Relaxed structures: In0.375Ga0.625P/AlAs0.25P0.75 on GaAs(001)

Each layer is strained to the substrate's lattice, and an alloy is one quasirandom cell.

A superlattice of the two layers (Al24As6Ga15In9P42), relaxed in r2SCAN:
96
Lattice="7.9917 0 0 0 7.9917 0 0 0 32.7935" pbc="T T T"
Ga 4.006 4.037 0.623
Ga 3.997 7.942 0.629
Ga 7.981 4.075 0.661
In 0.001 7.918 0.696
P 2.01 4.098 1.947
P 5.981 4.097 1.965
P 2.127 7.886 2.068
P 5.866 7.885 2.07
In 2.041 2.034 3.42
In 5.951 2.029 3.427
Ga 2.047 5.951 3.428
Ga 5.945 5.954 3.434
P 0.001 5.988 4.691
P 3.995 5.884 4.835
P 0.002 1.99 4.868
P 3.994 2.107 4.997
In 0 4.034 6.314
Ga 3.996 4.032 6.331
In 0.001 7.942 6.32
In 3.995 7.956 6.33
P 2.103 4.016 7.749
P 5.889 4.016 7.749
P 1.997 7.988 7.868
P 5.995 7.988 7.868
Ga 2.034 2.041 9.116
Ga 5.958 2.042 9.118
Ga 2.034 5.967 9.107
Ga 5.958 5.966 9.109
P 0.002 5.889 10.338
P 0.002 2.122 10.387
P 3.994 2.005 10.509
P 3.994 5.995 10.458
Ga 0.005 4.039 11.782
Ga 3.992 4.035 11.804
In 0.001 7.973 11.761
Ga 3.996 7.959 11.811
P 1.993 4.089 13.12
P 5.999 4.091 13.099
P 2.084 7.905 13.195
P 5.908 7.904 13.192
Ga 5.983 5.967 14.548
In 2.014 2.02 14.59
In 5.978 2.031 14.569
Ga 2.01 5.979 14.565
P 4.006 5.964 15.914
P 7.983 5.983 15.9
P 4.006 2.018 16.123
P 7.982 2.008 16.09
Al 4 4.042 17.338
Al 7.988 4.034 17.322
Al 4.04 7.939 17.275
Al 7.947 7.953 17.28
P 1.999 4.028 18.647
As 2.003 7.957 18.635
P 5.988 7.957 18.643
P 5.993 4.027 18.652
Al 5.953 1.997 19.934
Al 2.039 2.036 19.964
Al 1.998 5.953 20.036
Al 5.993 5.991 20.004
P 4.003 2.002 21.322
As 7.985 2 21.32
P 4.003 5.986 21.332
P 7.985 5.986 21.332
Al 3.995 7.982 22.646
Al 4.002 4.002 22.655
Al 7.986 4.039 22.688
Al 0 7.944 22.678
P 2.004 4.015 23.988
P 5.987 4.015 23.987
P 2.003 7.967 23.983
P 5.988 7.967 23.981
Al 1.995 1.992 25.266
Al 5.996 1.998 25.256
Al 2.001 5.994 25.347
Al 5.99 5.988 25.338
As 4.002 1.994 26.659
As 7.985 2 26.672
P 4.002 5.992 26.664
P 7.984 5.986 26.679
Al 3.999 4.038 28.019
Al 4.036 7.944 28.021
Al 7.948 7.95 28.034
Al 7.988 4.031 28.059
P 2.023 4.003 29.356
P 5.968 4.002 29.359
As 2.004 7.981 29.395
P 5.985 7.978 29.395
Al 5.934 2.011 30.696
Al 2.059 2.054 30.731
Al 2.014 5.933 30.738
Al 5.977 5.972 30.703
As 7.983 2.089 32.043
P 7.983 5.9 31.977
P 4.004 5.985 32.045
P 4.005 2 32.116
